Relaxed structures from a DFT study of an O vacancy near the interface of amorphous Al2O3 on amorphous In3GaZn2O8

They can include metastable forms and reference structures, such as a clean host or a free molecule. Learned potentials proposed many of the starting structures, and made any amorphous part.

A reaction's end (Al52Ga10H2In30O157Zn20, charge +2), relaxed in r2SCAN:
271
Lattice="11 0 0 0 11 0 0 0 26.1985" pbc="T T T"
O 7.531 9.491 0.235
O 0.306 10.053 0.207
In 8.186 3.521 0.463
O 5.511 7.172 0.583
In 2.545 3.756 0.688
Zn 3.572 0.346 0.759
Zn 6.947 0.254 0.813
O 9.218 5.173 1.021
Ga 5.721 5.296 1.064
In 3.443 7.464 1.09
O 1.299 7.725 1.133
In 9.379 9.088 1.085
O 5.976 3.163 1.155
O 3.853 5.226 1.424
In 0.087 6.015 1.444
Zn 0.035 2.42 1.637
O 9.167 2.218 1.711
O 3.264 9.677 1.724
O 3.289 2.031 1.902
Zn 1.327 9.697 1.954
O 1.017 3.987 2.275
O 5.867 0.116 2.426
O 9.464 7.482 2.419
O 0.862 0.782 2.555
O 8.864 10.504 2.58
Zn 8.465 5.73 2.737
In 5.324 2.112 2.822
O 6.527 5.654 2.757
O 3.934 7.276 3.148
Zn 4.145 5.216 3.426
Ga 10.334 0.079 3.521
Ga 2.345 1.519 3.459
Zn 8.889 2.728 3.547
O 0.586 6.515 3.635
O 0.262 9.431 3.64
In 4.301 9.463 3.551
O 7.17 1.977 3.944
O 9.456 4.508 4.03
Ga 10.208 7.74 4.141
O 4.724 3.549 4.218
O 6.169 8.931 4.199
In 7.286 10.7 4.154
O 3.612 0.403 4.261
In 0.663 4.443 4.345
Zn 2.333 7.136 4.308
O 10.045 1.493 4.611
In 6.44 6.908 4.598
O 2.67 5.302 4.832
O 1.79 2.578 4.856
O 8.56 7.137 5.034
O 3.004 8.727 5.225
Zn 1.219 9.465 5.373
In 6.373 2.894 5.644
O 8.87 10.148 5.582
O 6.868 5.009 5.698
O 10.87 8.104 5.922
Zn 4.373 0.503 6.044
O 6.42 0.499 6.018
In 3.218 3.862 6.13
In 8.979 5.028 6.075
O 5.231 6.992 6.329
O 0.123 4.831 6.357
In 9.143 1.036 6.478
Zn 1.242 1.542 6.467
O 4.585 2.373 6.617
O 8.195 2.981 6.777
O 1.325 10.634 6.846
In 8.89 8.434 6.89
Zn 0.427 6.58 7.08
In 3.932 8.31 7.155
Zn 5.894 5.5 7.341
O 10.69 1.813 7.519
O 4.339 10.353 7.645
O 2.172 2.834 7.663
O 9.395 6.466 7.67
O 1.835 7.79 7.871
O 4.218 4.726 8.091
O 7.227 8.791 8.121
In 6.461 10.797 8.059
Ga 0.969 9.495 8.211
O 8.387 0.595 8.428
In 4.032 2.579 8.69
O 10.216 9.211 8.819
In 7.823 2.802 8.883
In 0.402 3.043 8.942
O 6.885 4.838 8.942
O 5.976 1.76 8.952
Zn 8.668 5.653 9.257
O 4.4 8.117 9.311
O 9.542 3.915 9.691
Zn 2.372 7.562 9.799
O 1.832 9.713 9.845
In 3.963 10.195 9.899
O 3.211 1.163 10.03
In 4.908 5.203 10.059
In 6.607 8.262 10.073
In 9.279 0.111 10.224
O 1.797 3.676 10.31
Ga 10.203 8.088 10.345
O 6.075 10.324 10.264
O 10.822 1.467 10.456
O 8.558 7.22 10.465
O 0.595 6.945 10.558
Zn 1.429 0.452 10.665
O 4.641 3.269 10.741
O 8.028 1.769 10.909
Zn 6.036 1.735 10.978
O 3.255 6.306 11.03
O 6.064 6.478 11.214
Ga 2.986 2.662 11.486
In 1.461 5.28 11.613
O 9.905 9.517 11.581
In 9.493 3.011 11.768
O 3.759 9.581 12.029
Zn 7.925 6.303 12.13
O 2.088 1.225 12.343
In 4.499 7.503 12.28
O 10.856 4.377 12.613
O 8.078 4.462 12.629
O 6.28 8.65 12.551
O 2.751 4.015 12.733
O 5.374 1.367 12.767
Zn 5.533 10.449 12.775
O 10.032 1.492 13.32
Ga 9.955 8.857 13.338
O 8.695 7.484 13.548
Ga 0.853 1.369 13.647
In 2.466 9.445 13.634
O 0.662 8.202 13.714
O 3.406 7.548 13.999
Ga 5.869 2.273 14.265
Al 0.141 4.247 14.33
Al 8.007 4.214 14.345
Zn 3.421 4.295 14.398
O 5.412 4.075 14.452
In 7.085 8.467 14.491
O 7.682 2.501 14.595
O 1.247 10.837 14.584
O 6.345 10.389 14.655
O 0.973 2.783 14.794
O 1.315 5.452 14.77
O 9.388 9.857 14.842
Al 0.894 7.116 15.106
In 9.146 1.054 15.199
O 9.594 4.52 15.217
O 7.365 5.582 15.335
O 3.162 9.418 15.719
Al 5.612 5.394 15.752
O 3.883 5.758 15.816
O 5.657 7.498 15.845
O 5.247 1.582 15.938
O 10.321 7.27 15.896
Al 3.707 7.626 15.855
Al 8.894 6.236 16.092
Al 6.13 0.047 16.246
O 2.94 3.503 16.305
Al 9.786 8.931 16.334
Al 1.845 10.474 16.266
O 1.984 7.14 16.475
Al 1.215 2.594 16.596
Al 2.225 5.248 16.564
O 8.139 8.088 16.6
O 10.354 2.045 16.705
O 7.833 0.348 16.756
O 2.069 1.084 16.881
O 0.292 9.718 16.949
Al 4.478 2.865 16.96
O 0.577 4.298 17.073
O 5.675 4.2 17.177
Al 9.766 3.675 17.261
O 5.54 9.78 17.34
Al 6.503 8.11 17.441
O 8.864 5.287 17.601
O 8.015 2.973 17.676
O 4.024 7.707 17.923
Al 7.237 4.55 18.021
Al 7.922 1.323 18.231
O 6.526 6.341 18.161
Al 4.122 9.389 18.319
O 2.61 10.217 18.252
O 2.487 5.298 18.363
H 5.606 6.215 18.444
O 4.144 2.067 18.471
Al 2.512 1.111 18.712
O 1.391 2.564 18.735
Al 0.827 9.616 18.675
Al 2.662 6.965 18.816
Al 1.048 4.391 19.003
O 6.435 0.752 19.053
O 10.158 3.519 19.115
O 1.315 8.018 19.199
O 6.867 8.657 19.156
O 10.095 9.088 19.245
O 9.273 0.92 19.312
O 10.984 5.806 19.395
O 0.743 0.213 19.526
Al 10.834 1.881 19.472
H 7.656 4.511 19.7
Al 9.416 5.051 19.857
Al 10.633 7.463 19.908
Al 5.018 1.635 19.966
Al 6.375 10.201 20.048
O 4.587 9.373 20.139
O 8.836 6.785 20.157
Al 9.437 10.394 20.211
Al 7.226 7.345 20.313
O 3.301 0.906 20.409
O 3.379 6.762 20.477
O 5.87 6.223 20.747
O 1.732 4.328 20.855
O 5.878 2.906 20.98
O 7.894 10.235 20.99
O 0.375 1.921 21.223
Al 4.75 7.706 21.232
O 5.554 0.391 21.294
Al 0.897 0.21 21.43
Al 3.745 10.483 21.447
Al 5.848 4.624 21.548
O 2.026 9.826 21.512
O 9.758 4.638 21.569
Al 2.81 5.522 21.586
O 0.064 7.468 21.619
O 10.343 10.427 21.699
O 6.454 8.345 21.785
Al 1.273 3.119 22.065
Al 6.473 1.655 22.343
O 4.176 4.57 22.253
Al 1.616 8.195 22.367
Al 0.018 5.789 22.488
O 3.667 8.315 22.528
Al 7.506 9.559 22.584
O 8.115 2.311 22.718
O 7.087 4.877 22.849
O 1.819 6.363 22.764
O 2.647 2.417 23.013
Al 8.765 4.17 22.964
O 3.931 10.934 23.244
O 0.566 4.101 23.312
O 6.855 0.009 23.446
O 0.942 0.409 23.381
O 8.925 8.939 23.441
Al 10.398 10.049 23.412
Al 4.01 3.382 23.573
O 5.5 2.417 23.668
O 9.679 5.912 23.689
Al 2.569 0.834 23.841
O 0.683 8.831 23.84
O 4.932 6.397 24.022
Al 4.08 7.87 24.185
Al 8.625 1.662 24.305
Al 6.491 5.784 24.283
Al 5.325 10.779 24.345
Al 9.172 7.414 24.395
O 9.795 0.361 24.571
O 9.318 3.406 24.599
O 7.485 7.145 24.841
O 5.326 9.066 24.764
Al 0.058 3.853 24.974
O 3.947 3.366 25.337
O 2.751 8.028 25.306
Al 0.485 0.593 25.393
O 2.301 0.574 25.52
O 7.425 1.798 25.615
Al 5.638 2.567 25.596
O 6.544 4.625 25.606
Al 0.956 8.399 25.605
O 5.146 0.749 25.815
O 10.203 7.765 25.77
Al 6.492 8.242 25.83
O 0.423 2.325 25.857
O 0.996 4.959 25.967

A reaction's end (Al52Ga10H2In30O157Zn20, charge +2), relaxed in r2SCAN:
271
Lattice="11 0 0 0 11 0 0 0 26.1985" pbc="T T T"
O 0.312 10.044 0.229
O 7.538 9.493 0.269
In 8.201 3.524 0.476
O 5.49 7.142 0.563
In 2.535 3.733 0.728
Zn 3.612 0.328 0.797
Zn 6.983 0.265 0.858
O 9.21 5.185 1.02
Ga 5.707 5.272 1.091
In 3.443 7.452 1.118
In 9.392 9.097 1.108
O 5.982 3.182 1.19
O 1.309 7.721 1.161
O 3.839 5.214 1.45
In 0.08 6.019 1.458
O 9.159 2.21 1.725
Zn 0.027 2.387 1.673
O 3.268 9.659 1.747
O 3.282 2.017 1.931
Zn 1.334 9.71 1.979
O 1.006 3.957 2.298
O 5.847 0.113 2.431
O 9.453 7.479 2.421
O 0.854 0.76 2.584
O 8.845 10.518 2.582
Zn 8.456 5.729 2.744
In 5.313 2.107 2.833
O 6.523 5.662 2.761
O 3.932 7.259 3.175
Ga 2.329 1.514 3.488
Zn 4.122 5.204 3.454
Ga 10.309 0.064 3.552
Zn 8.868 2.723 3.558
O 0.57 6.497 3.63
O 0.238 9.417 3.643
In 4.284 9.447 3.582
O 7.157 1.966 3.95
O 9.437 4.503 4.027
Ga 10.198 7.724 4.139
O 4.711 3.539 4.225
O 6.158 8.919 4.205
In 7.261 10.696 4.159
O 3.576 0.377 4.277
Zn 2.31 7.12 4.31
In 0.643 4.423 4.35
O 10.053 1.507 4.614
In 6.419 6.893 4.598
O 2.643 5.289 4.845
O 1.775 2.569 4.887
O 8.546 7.127 5.023
O 2.956 8.717 5.227
Zn 1.184 9.475 5.381
In 6.33 2.884 5.641
O 8.874 10.16 5.551
O 6.854 5 5.697
O 10.856 8.087 5.917
O 6.359 0.48 5.993
Zn 4.323 0.502 6.057
In 8.959 5.004 6.078
In 3.167 3.876 6.18
O 0.1 4.825 6.343
O 5.158 6.937 6.287
In 9.161 1.038 6.475
Zn 1.196 1.564 6.51
O 4.539 2.372 6.622
O 8.155 2.953 6.748
In 8.887 8.416 6.849
O 1.234 10.639 6.861
Zn 0.398 6.557 7.087
In 3.884 8.263 7.133
Zn 5.858 5.479 7.329
O 10.644 1.894 7.544
O 4.302 10.31 7.629
O 2.135 2.829 7.708
O 9.369 6.445 7.672
O 1.793 7.758 7.876
O 7.173 8.745 7.991
In 6.431 10.76 8.01
O 4.176 4.72 8.09
Ga 0.941 9.466 8.214
O 8.357 0.543 8.381
In 3.998 2.564 8.7
In 7.781 2.76 8.838
O 10.184 9.177 8.813
O 5.943 1.703 8.915
O 6.836 4.821 8.927
In 0.396 3.019 9.058
Zn 8.645 5.593 9.251
O 4.367 8.043 9.252
O 9.46 3.842 9.664
Zn 2.317 7.511 9.814
O 1.821 9.668 9.838
In 6.564 8.157 9.901
In 3.952 10.137 9.86
O 3.241 1.114 10.028
In 4.857 5.199 10.061
In 9.273 0.049 10.161
O 6.073 10.195 10.237
Ga 10.171 8.03 10.328
O 10.823 1.372 10.423
O 1.87 3.688 10.35
O 8.514 7.185 10.427
Zn 1.457 0.432 10.637
O 0.562 6.903 10.597
O 4.657 3.252 10.723
Zn 5.984 1.699 10.922
O 7.963 1.66 10.866
O 3.237 6.307 11.069
O 6.018 6.516 11.175
Ga 3.019 2.66 11.523
O 9.807 9.465 11.538
In 9.288 2.952 11.763
In 1.487 5.279 11.765
O 3.754 9.55 11.992
Zn 7.864 6.364 12.129
O 2.102 1.2 12.331
O 10.859 4.069 12.339
In 4.486 7.509 12.304
O 7.938 4.495 12.536
O 5.297 1.238 12.664
O 6.275 8.579 12.7
Zn 5.576 10.364 12.657
O 2.87 3.989 12.81
O 9.992 1.429 13.277
Ga 9.921 8.888 13.294
Ga 0.806 1.428 13.56
O 8.698 7.443 13.622
In 2.469 9.582 13.615
O 0.658 8.411 13.677
O 1.014 5.657 14.035
O 3.365 7.625 14.003
Al 10.998 4.256 14.051
Ga 5.873 2.049 14.178
O 5.682 3.908 14.165
Al 7.537 4.173 14.215
Zn 3.833 4.436 14.297
O 7.675 2.415 14.526
In 7.176 8.626 14.56
O 1.267 10.978 14.613
O 0.92 2.894 14.666
O 6.367 10.53 14.654
O 9.461 4.567 14.847
O 9.384 9.901 14.793
Al 0.848 7.131 14.888
In 9.146 1.081 15.178
O 7.29 5.479 15.574
O 3.07 9.448 15.74
O 3.983 5.809 15.801
Al 9.069 6.04 15.764
O 10.3 7.31 15.807
Al 3.602 7.696 15.825
O 5.21 1.59 15.91
O 5.653 7.67 15.927
O 2.996 3.546 16.218
Al 6.144 0.115 16.276
O 1.918 6.948 16.258
Al 9.801 8.971 16.29
Al 1.807 10.563 16.284
Al 1.257 2.653 16.388
Al 5.639 5.887 16.35
Al 2.373 5.226 16.642
O 8.112 8.45 16.61
O 10.403 2.099 16.652
O 7.827 0.464 16.786
O 2.072 1.185 16.894
Al 4.502 2.879 16.922
O 0.279 9.761 16.972
O 5.66 4.205 17.116
O 0.709 4.295 17.06
Al 9.92 3.638 17.384
Al 7.371 4.589 17.419
O 9.068 5.216 17.379
Al 6.549 8.315 17.431
O 5.51 9.873 17.372
O 8.041 3.018 17.851
O 3.898 7.77 17.861
O 6.683 6.314 17.974
Al 7.907 1.313 18.323
Al 4.086 9.44 18.328
O 2.582 10.302 18.25
O 2.638 5.31 18.406
O 4.211 2.098 18.457
Al 2.592 1.18 18.71
Al 0.837 9.638 18.7
O 1.455 2.561 18.906
Al 2.756 6.97 18.948
O 6.461 0.69 19.147
Al 1.267 4.354 19.093
O 10.226 3.504 19.182
O 1.376 8.028 19.198
O 6.811 8.571 19.195
O 10.126 9.053 19.298
O 9.3 0.941 19.358
O 0.196 5.775 19.461
O 0.69 0.18 19.625
Al 10.895 1.851 19.57
Al 7.179 6.904 19.637
H 7.922 3.817 19.72
O 8.859 6.572 19.937
Al 10.718 7.45 19.9
Al 5.075 1.624 19.979
Al 9.707 5.011 19.984
O 4.531 9.394 20.126
H 7.804 4.354 20.242
Al 6.355 10.062 20.252
Al 9.482 10.389 20.251
O 3.359 0.922 20.393
O 3.478 6.739 20.561
O 5.995 6.23 20.794
O 1.842 4.312 20.931
O 5.902 2.944 21.007
O 7.948 10.222 21.027
O 0.382 1.925 21.322
Al 4.826 7.748 21.329
O 5.566 0.424 21.367
Al 0.881 0.205 21.523
Al 3.765 10.512 21.469
Al 5.845 4.645 21.642
O 0.074 7.441 21.63
O 2.038 9.864 21.558
O 9.848 4.624 21.67
Al 2.859 5.542 21.697
O 10.342 10.413 21.775
O 6.196 8.726 21.91
Al 1.323 3.112 22.134
Al 6.492 1.687 22.366
O 4.199 4.569 22.352
Al 1.645 8.217 22.415
Al 0.067 5.802 22.602
O 3.592 8.308 22.561
Al 7.522 9.599 22.635
O 8.14 2.34 22.734
O 1.825 6.375 22.829
O 7.125 4.875 22.899
Al 8.792 4.16 23.044
O 2.677 2.371 23.054
O 3.962 10.92 23.283
O 0.636 4.105 23.384
O 6.954 0.093 23.527
O 0.952 0.395 23.459
O 8.913 8.919 23.497
Al 10.383 10.022 23.48
Al 4.02 3.343 23.628
O 5.525 2.423 23.703
O 9.696 5.902 23.754
Al 2.595 0.792 23.9
O 5.008 6.495 23.912
O 0.68 8.812 23.873
Al 4.102 7.926 24.205
Al 8.579 1.599 24.314
Al 6.504 5.8 24.316
Al 5.377 10.809 24.371
Al 9.174 7.404 24.454
O 9.792 0.346 24.617
O 9.343 3.375 24.637
O 5.342 9.104 24.82
O 7.5 7.134 24.913
Al 0.074 3.829 25.025
O 2.768 8.023 25.331
Al 0.501 0.585 25.422
O 3.948 3.361 25.379
O 2.32 0.546 25.575
Al 5.652 2.586 25.636
O 6.51 4.609 25.608
Al 0.975 8.393 25.641
O 7.429 1.811 25.657
O 5.161 0.771 25.841
O 10.222 7.758 25.808
O 0.459 2.312 25.9
Al 6.494 8.248 25.872
O 0.998 4.957 26.006

A reaction's end (Al52Ga10H2In30O157Zn20, charge +2), relaxed in HSE06:
271
Lattice="11 0 0 0 11 0 0 0 26.1985" pbc="T T T"
O 7.53 9.483 0.233
O 0.303 10.046 0.2
In 8.189 3.519 0.455
O 5.499 7.197 0.569
In 2.573 3.759 0.697
Zn 6.939 0.239 0.809
Zn 3.571 0.343 0.754
O 9.239 5.151 1.032
O 5.997 3.15 1.135
Ga 5.734 5.335 1.059
In 3.439 7.475 1.082
O 1.296 7.703 1.11
In 9.368 9.072 1.079
O 3.873 5.227 1.417
In 0.098 5.994 1.434
Zn 0.044 2.41 1.617
O 9.173 2.232 1.706
O 3.26 9.674 1.73
O 3.299 2.025 1.907
Zn 1.321 9.692 1.944
O 1.034 3.976 2.272
O 5.873 0.129 2.431
O 9.48 7.475 2.403
O 0.866 0.782 2.559
O 8.866 10.48 2.581
Zn 8.476 5.724 2.737
In 5.353 2.119 2.799
O 6.53 5.685 2.751
O 3.913 7.275 3.13
Zn 4.147 5.197 3.421
Ga 10.336 0.068 3.506
Ga 2.355 1.509 3.461
Zn 8.896 2.7 3.548
O 0.589 6.498 3.62
O 0.266 9.427 3.637
In 4.276 9.444 3.562
O 7.17 1.965 3.955
O 9.457 4.489 4.03
Ga 10.219 7.731 4.122
O 4.743 3.525 4.197
O 6.149 8.933 4.187
In 7.276 10.693 4.158
O 3.577 0.363 4.279
In 0.665 4.436 4.331
Zn 2.338 7.105 4.308
O 10.037 1.458 4.616
In 6.451 6.92 4.606
O 2.683 5.27 4.834
O 1.79 2.571 4.853
O 8.56 7.137 5.008
O 2.991 8.699 5.234
Zn 1.215 9.457 5.382
In 6.368 2.901 5.628
O 8.839 10.149 5.599
O 6.874 5.008 5.693
O 10.855 8.096 5.904
Zn 4.389 0.507 6.042
O 6.418 0.493 6.024
In 3.191 3.839 6.145
In 8.981 5.008 6.059
O 0.119 4.844 6.319
O 5.232 6.994 6.322
In 9.131 1.03 6.483
Zn 1.218 1.544 6.469
O 4.592 2.388 6.615
O 8.168 2.968 6.777
In 8.887 8.418 6.861
O 1.268 10.633 6.854
Zn 0.409 6.582 7.07
In 3.931 8.306 7.147
Zn 5.885 5.486 7.331
O 10.657 1.883 7.484
O 9.373 6.446 7.644
O 4.349 10.34 7.641
O 2.178 2.809 7.681
O 1.826 7.787 7.864
O 4.217 4.711 8.099
O 7.23 8.783 8.075
In 6.47 10.79 8.054
Ga 0.963 9.484 8.218
O 8.39 0.59 8.442
In 4.046 2.564 8.689
O 10.22 9.193 8.827
In 7.819 2.795 8.877
O 6.877 4.826 8.942
O 5.982 1.746 8.975
In 0.394 3.001 8.967
Zn 8.666 5.638 9.246
O 4.389 8.107 9.281
O 9.535 3.893 9.699
Zn 2.356 7.567 9.796
O 1.853 9.708 9.834
In 3.978 10.185 9.891
O 3.238 1.154 10.034
In 6.588 8.221 9.987
In 4.89 5.207 10.055
In 9.27 0.117 10.241
O 6.083 10.256 10.235
O 1.772 3.683 10.313
O 10.835 1.427 10.437
O 8.544 7.213 10.449
Ga 10.185 8.089 10.352
O 0.582 6.951 10.58
Zn 1.459 0.441 10.675
O 4.626 3.283 10.738
O 8.038 1.778 10.918
Zn 6.038 1.776 11.001
O 3.248 6.316 11.027
O 6.04 6.508 11.177
Ga 2.968 2.69 11.48
In 1.45 5.287 11.608
O 9.881 9.515 11.586
In 9.474 3.033 11.783
O 3.741 9.584 12.039
Zn 7.898 6.343 12.136
O 2.08 1.264 12.338
In 4.482 7.515 12.275
O 10.86 4.371 12.618
O 8.074 4.491 12.638
O 6.234 8.623 12.625
O 2.752 4.047 12.724
O 5.413 1.361 12.787
Zn 5.524 10.438 12.814
O 10.041 1.52 13.337
Ga 9.946 8.868 13.352
O 8.678 7.512 13.563
Ga 0.862 1.383 13.657
O 0.655 8.213 13.734
In 2.467 9.425 13.657
O 3.41 7.546 14.008
Ga 5.882 2.276 14.286
Al 8.012 4.232 14.35
Al 0.142 4.253 14.336
Zn 3.414 4.303 14.401
O 5.404 4.069 14.475
In 7.066 8.466 14.524
O 7.693 2.521 14.599
O 1.284 10.851 14.58
O 6.359 10.395 14.686
O 0.981 2.796 14.803
O 1.31 5.458 14.782
O 9.41 9.885 14.852
Al 0.891 7.121 15.119
In 9.147 1.074 15.206
O 9.596 4.55 15.208
O 7.361 5.584 15.347
O 3.158 9.411 15.731
Al 5.609 5.392 15.766
O 3.882 5.758 15.825
O 10.317 7.28 15.901
O 5.655 7.488 15.87
Al 3.703 7.621 15.867
O 5.26 1.591 15.956
Al 8.899 6.234 16.088
Al 6.142 0.057 16.27
O 2.942 3.508 16.317
Al 9.788 8.94 16.331
Al 1.849 10.479 16.272
O 1.982 7.136 16.485
Al 1.215 2.603 16.605
Al 2.224 5.251 16.573
O 8.136 8.103 16.597
O 10.352 2.063 16.7
O 7.842 0.372 16.764
O 2.063 1.089 16.889
Al 4.483 2.877 16.969
O 0.297 9.72 16.951
O 0.577 4.302 17.083
O 5.68 4.214 17.195
Al 9.772 3.68 17.282
O 5.542 9.782 17.349
Al 6.502 8.113 17.448
O 8.871 5.291 17.6
O 8.024 2.984 17.696
O 4.021 7.709 17.931
Al 7.248 4.561 18.028
Al 7.929 1.334 18.243
O 6.541 6.35 18.195
Al 4.12 9.39 18.318
O 2.612 10.224 18.251
O 2.483 5.303 18.37
O 4.148 2.074 18.475
H 5.621 6.218 18.462
Al 2.517 1.117 18.713
O 1.392 2.567 18.738
Al 0.831 9.619 18.676
Al 2.661 6.968 18.822
Al 1.048 4.395 19.01
O 6.441 0.756 19.054
O 10.169 3.525 19.127
O 1.318 8.022 19.205
O 6.865 8.661 19.154
O 10.103 9.092 19.245
O 9.285 0.928 19.312
O 10.987 5.811 19.404
O 0.746 0.214 19.53
Al 10.844 1.884 19.48
H 7.663 4.52 19.707
Al 9.423 5.061 19.866
Al 10.636 7.469 19.911
Al 5.024 1.635 19.967
Al 6.376 10.199 20.047
O 4.586 9.377 20.136
O 8.839 6.791 20.155
Al 9.448 10.402 20.205
Al 7.221 7.336 20.293
O 3.309 0.908 20.403
O 3.387 6.759 20.479
O 5.873 6.221 20.764
O 1.737 4.331 20.861
O 5.877 2.909 20.987
O 7.902 10.243 20.975
O 0.39 1.921 21.226
Al 4.753 7.709 21.232
O 5.559 0.394 21.289
Al 0.901 0.209 21.43
Al 3.747 10.487 21.437
O 2.031 9.83 21.515
Al 5.847 4.623 21.565
O 9.758 4.644 21.573
Al 2.814 5.524 21.591
O 0.067 7.469 21.62
O 10.347 10.431 21.694
O 6.455 8.359 21.762
Al 1.28 3.123 22.067
Al 6.478 1.658 22.34
O 4.176 4.568 22.267
Al 1.618 8.195 22.364
Al 0.02 5.79 22.485
O 3.664 8.312 22.524
Al 7.509 9.565 22.564
O 8.116 2.319 22.719
O 1.817 6.365 22.76
O 7.086 4.875 22.864
O 2.646 2.42 23.023
Al 8.77 4.182 22.973
O 3.933 10.94 23.23
O 0.566 4.103 23.31
O 6.859 0.01 23.43
O 0.945 0.406 23.377
O 8.923 8.942 23.422
Al 10.396 10.045 23.402
Al 4.016 3.372 23.579
O 5.502 2.405 23.671
O 9.677 5.918 23.681
Al 2.57 0.829 23.834
O 0.681 8.832 23.834
O 4.939 6.41 24.019
Al 4.08 7.877 24.181
Al 8.632 1.667 24.297
Al 6.494 5.795 24.288
Al 5.33 10.787 24.324
Al 9.172 7.423 24.378
O 9.796 0.358 24.553
O 9.326 3.408 24.597
O 5.326 9.077 24.746
O 7.486 7.162 24.826
Al 0.071 3.83 24.97
O 3.961 3.356 25.341
O 2.753 8.034 25.303
Al 0.488 0.577 25.374
O 2.303 0.56 25.509
O 7.431 1.802 25.601
Al 5.643 2.544 25.596
O 6.566 4.668 25.632
Al 0.951 8.4 25.598
O 5.154 0.735 25.808
O 0.416 2.3 25.841
O 10.194 7.778 25.753
Al 6.486 8.252 25.808
O 1.012 4.921 25.973
